Relaxed structures from a DFT study of CH2 adsorbed on Al-terminated γ-TiAl(110)

They can include metastable forms and reference structures, such as a clean host or a free molecule. Learned potentials proposed many of the starting structures, and made any amorphous part.

A slab (Al48CH2Ti36), relaxed in rev-vdW-DF2 with the first 48 atoms held:
87
Lattice="12.1905 0 0 -4.0635 11.2331 0 0 0 22.5" pbc="T T F"
Al 0 1.404 6
Al 4.064 1.404 6
Al 8.127 1.404 6
Al 0 4.212 6
Al 4.064 4.212 6
Al 8.127 4.212 6
Al 0 7.021 6
Al 4.064 7.021 6
Al 8.127 7.021 6
Al 0 9.829 6
Al 4.064 9.829 6
Al 8.127 9.829 6
Ti 2.032 0 7.404
Ti 6.095 0 7.404
Ti 10.159 0 7.404
Ti 2.032 2.808 7.404
Ti 6.095 2.808 7.404
Ti 10.159 2.808 7.404
Ti -2.032 5.617 7.404
Ti 2.032 5.617 7.404
Ti 6.095 5.617 7.404
Ti -2.032 8.425 7.404
Ti 2.032 8.425 7.404
Ti 6.095 8.425 7.404
Al 0 1.404 8.808
Al 4.064 1.404 8.808
Al 8.127 1.404 8.808
Al 0 4.212 8.808
Al 4.064 4.212 8.808
Al 8.127 4.212 8.808
Al 0 7.021 8.808
Al 4.064 7.021 8.808
Al 8.127 7.021 8.808
Al 0 9.829 8.808
Al 4.064 9.829 8.808
Al 8.127 9.829 8.808
Ti 2.032 0 10.212
Ti 6.095 0 10.212
Ti 10.159 0 10.212
Ti 2.032 2.808 10.212
Ti 6.095 2.808 10.212
Ti 10.159 2.808 10.212
Ti -2.032 5.617 10.212
Ti 2.032 5.617 10.212
Ti 6.095 5.617 10.212
Ti -2.032 8.425 10.212
Ti 2.032 8.425 10.212
Ti 6.095 8.425 10.212
Al 0 1.413 11.629
Al 4.065 1.404 11.638
Al 8.126 1.395 11.624
Al -0.002 4.215 11.633
Al 4.067 4.208 11.633
Al 8.127 4.227 11.632
Al 0 7.017 11.638
Al 4.063 7.014 11.638
Al 8.128 7.022 11.645
Al 0.005 9.829 11.632
Al 4.057 9.819 11.63
Al 8.128 9.823 11.632
Ti 2.008 0.009 13.038
Ti 6.134 2.803 13.029
Ti 10.127 2.814 13.022
Ti 2.043 11.209 13.046
Ti 6.107 11.224 13.024
Ti 2.026 2.832 13.061
Ti -2.01 5.623 13.074
Ti 2.033 5.607 13.071
Ti 6.073 5.617 13.072
Ti -2.017 8.438 13.062
Ti 2.028 8.376 13.069
Ti 6.083 8.429 13.063
Al 4.139 4.163 14.35
Al -0.033 9.868 14.348
Al 4.1 9.853 14.349
Al -0.015 1.409 14.356
Al 4.073 1.402 14.351
Al 8.133 1.393 14.358
Al -0.076 4.172 14.351
Al 8.128 4.223 14.354
Al 8.128 7.027 14.356
Al -0.09 7.059 14.441
Al 4.151 7.051 14.441
Al 8.124 9.831 14.357
C 2.03 6.98 14.876
H 2.028 5.861 15.107
H 2.032 7.401 15.895

A slab (Al48CH2Ti36), relaxed in rev-vdW-DF2 with the first 48 atoms held:
87
Lattice="12.1905 0 0 -4.0635 11.2331 0 0 0 22.5" pbc="T T F"
Al 0 1.404 6
Al 4.064 1.404 6
Al 8.127 1.404 6
Al 0 4.212 6
Al 4.064 4.212 6
Al 8.127 4.212 6
Al 0 7.021 6
Al 4.064 7.021 6
Al 8.127 7.021 6
Al 0 9.829 6
Al 4.064 9.829 6
Al 8.127 9.829 6
Ti 2.032 0 7.404
Ti 6.095 0 7.404
Ti 10.159 0 7.404
Ti 2.032 2.808 7.404
Ti 6.095 2.808 7.404
Ti 10.159 2.808 7.404
Ti -2.032 5.617 7.404
Ti 2.032 5.617 7.404
Ti 6.095 5.617 7.404
Ti -2.032 8.425 7.404
Ti 2.032 8.425 7.404
Ti 6.095 8.425 7.404
Al 0 1.404 8.808
Al 4.064 1.404 8.808
Al 8.127 1.404 8.808
Al 0 4.212 8.808
Al 4.064 4.212 8.808
Al 8.127 4.212 8.808
Al 0 7.021 8.808
Al 4.064 7.021 8.808
Al 8.127 7.021 8.808
Al 0 9.829 8.808
Al 4.064 9.829 8.808
Al 8.127 9.829 8.808
Ti 2.032 0 10.212
Ti 6.095 0 10.212
Ti 10.159 0 10.212
Ti 2.032 2.808 10.212
Ti 6.095 2.808 10.212
Ti 10.159 2.808 10.212
Ti -2.032 5.617 10.212
Ti 2.032 5.617 10.212
Ti 6.095 5.617 10.212
Ti -2.032 8.425 10.212
Ti 2.032 8.425 10.212
Ti 6.095 8.425 10.212
Al 0 1.404 11.646
Al 4.063 1.405 11.635
Al 8.128 1.402 11.636
Al 0.001 4.201 11.632
Al 4.065 4.215 11.632
Al 8.124 4.205 11.63
Al 0.001 7.03 11.626
Al 4.064 7.021 11.638
Al 8.127 7.011 11.626
Al 0.003 9.835 11.63
Al 4.062 9.827 11.632
Al 8.126 9.84 11.632
Ti -2.009 5.608 13.019
Ti 2 5.624 13.031
Ti -2.054 8.431 13.019
Ti 6.128 8.416 13.031
Ti 2.052 0.001 13.069
Ti 6.097 0.027 13.06
Ti 2.053 2.814 13.068
Ti 6.091 2.78 13.06
Ti 10.139 2.806 13.069
Ti 6.104 5.59 13.056
Ti 2.023 8.45 13.056
Ti 6.075 11.227 13.068
Al 8.186 4.243 14.348
Al 4.007 4.256 14.347
Al -0.058 9.797 14.348
Al 4.12 9.785 14.346
Al 0.001 1.403 14.355
Al 3.976 1.407 14.445
Al 8.213 1.4 14.446
Al -0.002 4.206 14.355
Al -0.011 7.027 14.356
Al 4.064 7.02 14.35
Al 8.138 7.013 14.355
Al 8.13 9.834 14.355
C 6.095 1.404 14.93
H 6.09 0.525 15.598
H 6.098 2.285 15.596

A slab (Al48CH2Ti36), relaxed in rev-vdW-DF2 with the first 48 atoms held:
87
Lattice="12.1905 0 0 -4.0635 11.2331 0 0 0 22.5" pbc="T T F"
Al 0 1.404 6
Al 4.064 1.404 6
Al 8.127 1.404 6
Al 0 4.212 6
Al 4.064 4.212 6
Al 8.127 4.212 6
Al 0 7.021 6
Al 4.064 7.021 6
Al 8.127 7.021 6
Al 0 9.829 6
Al 4.064 9.829 6
Al 8.127 9.829 6
Ti 2.032 0 7.404
Ti 6.095 0 7.404
Ti 10.159 0 7.404
Ti 2.032 2.808 7.404
Ti 6.095 2.808 7.404
Ti 10.159 2.808 7.404
Ti -2.032 5.617 7.404
Ti 2.032 5.617 7.404
Ti 6.095 5.617 7.404
Ti -2.032 8.425 7.404
Ti 2.032 8.425 7.404
Ti 6.095 8.425 7.404
Al 0 1.404 8.808
Al 4.064 1.404 8.808
Al 8.127 1.404 8.808
Al 0 4.212 8.808
Al 4.064 4.212 8.808
Al 8.127 4.212 8.808
Al 0 7.021 8.808
Al 4.064 7.021 8.808
Al 8.127 7.021 8.808
Al 0 9.829 8.808
Al 4.064 9.829 8.808
Al 8.127 9.829 8.808
Ti 2.032 0 10.212
Ti 6.095 0 10.212
Ti 10.159 0 10.212
Ti 2.032 2.808 10.212
Ti 6.095 2.808 10.212
Ti 10.159 2.808 10.212
Ti -2.032 5.617 10.212
Ti 2.032 5.617 10.212
Ti 6.095 5.617 10.212
Ti -2.032 8.425 10.212
Ti 2.032 8.425 10.212
Ti 6.095 8.425 10.212
Al -0.004 1.403 11.628
Al 8.131 1.402 11.628
Al -0.004 4.214 11.629
Al 8.131 4.214 11.628
Al -0.005 7.02 11.63
Al 4.066 7.022 11.633
Al 8.128 7.02 11.628
Al -0.003 9.828 11.633
Al 4.069 9.83 11.63
Al 8.126 9.83 11.628
Al 4.064 1.415 11.678
Al 4.063 4.202 11.678
Ti 10.162 0.006 13.045
Ti 1.983 2.809 12.999
Ti 6.146 2.808 12.997
Ti 2.027 5.637 13.031
Ti 6.102 5.635 13.033
Ti 10.156 5.611 13.045
Ti -2.045 8.412 13.037
Ti 2.032 8.425 13.03
Ti 6.108 8.438 13.036
Ti -2.039 11.215 13.032
Ti 2.035 11.213 13.031
Ti 10.158 2.808 13.063
Al 0.024 1.401 14.368
Al 8.103 1.397 14.37
Al 0.023 4.22 14.37
Al 8.102 4.216 14.368
Al 0 7.017 14.358
Al 8.122 7.02 14.363
Al 4.067 7.062 14.355
Al -0.003 9.788 14.354
Al 4.064 9.833 14.358
Al 8.132 9.83 14.363
Al 4.065 1.277 14.515
Al 4.064 4.34 14.516
C 4.061 2.808 15.772
H 3.157 2.809 16.401
H 4.967 2.809 16.399

A slab (Al48CH2Ti36), relaxed in rev-vdW-DF2 with the first 48 atoms held:
87
Lattice="12.1905 0 0 -4.0635 11.2331 0 0 0 22.5" pbc="T T F"
Al 0 1.404 6
Al 4.064 1.404 6
Al 8.127 1.404 6
Al 0 4.212 6
Al 4.064 4.212 6
Al 8.127 4.212 6
Al 0 7.021 6
Al 4.064 7.021 6
Al 8.127 7.021 6
Al 0 9.829 6
Al 4.064 9.829 6
Al 8.127 9.829 6
Ti 2.032 0 7.404
Ti 6.095 0 7.404
Ti 10.159 0 7.404
Ti 2.032 2.808 7.404
Ti 6.095 2.808 7.404
Ti 10.159 2.808 7.404
Ti -2.032 5.617 7.404
Ti 2.032 5.617 7.404
Ti 6.095 5.617 7.404
Ti -2.032 8.425 7.404
Ti 2.032 8.425 7.404
Ti 6.095 8.425 7.404
Al 0 1.404 8.808
Al 4.064 1.404 8.808
Al 8.127 1.404 8.808
Al 0 4.212 8.808
Al 4.064 4.212 8.808
Al 8.127 4.212 8.808
Al 0 7.021 8.808
Al 4.064 7.021 8.808
Al 8.127 7.021 8.808
Al 0 9.829 8.808
Al 4.064 9.829 8.808
Al 8.127 9.829 8.808
Ti 2.032 0 10.212
Ti 6.095 0 10.212
Ti 10.159 0 10.212
Ti 2.032 2.808 10.212
Ti 6.095 2.808 10.212
Ti 10.159 2.808 10.212
Ti -2.032 5.617 10.212
Ti 2.032 5.617 10.212
Ti 6.095 5.617 10.212
Ti -2.032 8.425 10.212
Ti 2.032 8.425 10.212
Ti 6.095 8.425 10.212
Al -0.001 1.405 11.634
Al 4.074 1.417 11.625
Al 8.122 1.395 11.62
Al 8.13 4.198 11.608
Al 8.131 7.038 11.61
Al 0.006 9.828 11.628
Al 4.064 9.813 11.626
Al 8.123 9.842 11.627
Al 0.007 4.225 11.679
Al 4.055 4.245 11.659
Al 0.007 7.005 11.679
Al 4.053 6.988 11.659
Ti 2.063 0.018 13.025
Ti 2.068 2.82 13.013
Ti 6.112 2.828 13.029
Ti 10.125 2.782 13.034
Ti 6.208 5.619 13.044
Ti 10.074 5.617 12.972
Ti 2.063 8.408 13.017
Ti 6.11 8.411 13.033
Ti -2.054 8.453 13.033
Ti 2.043 11.227 13.024
Ti 6.062 11.218 13.037
Ti 1.836 5.614 13.418
Al 0.011 1.352 14.338
Al 8.13 9.847 14.348
Al 0.024 9.878 14.349
Al 4.086 1.43 14.36
Al 8.116 1.389 14.356
Al -0.164 4.008 14.441
Al 4.134 4.235 14.352
Al 8.153 4.197 14.37
Al 4.131 6.997 14.351
Al 8.154 7.043 14.373
Al -0.171 7.22 14.448
Al 4.061 9.802 14.363
C 0.681 5.615 15.338
H 1.777 5.617 15.588
H 0.178 5.609 16.32
